Relaxed crystal structures

Fe3NiN (P4/mmm), relaxed in PBE:
{"group": "P4/mmm", "cell": {"a": 3.795, "c": 3.72}, "sites": [["Fe", "1a", 0, 0, 0], ["Ni", "1c", 0.5, 0.5, 0], ["Fe", "2e", 0, 0.5, 0.5], ["N", "1d", 0.5, 0.5, 0.5]]}

Fe6Ni2N (I4/mmm), relaxed in PBE:
{"group": "I4/mmm", "cell": {"a": 5.468, "c": 6.581}, "sites": [["Ni", "4d", 0, 0.5, 0.25], ["Fe", "4e", 0, 0, 0.2851], ["Fe", "8h", 0.2478, 0.2478, 0], ["N", "2a", 0, 0, 0]]}
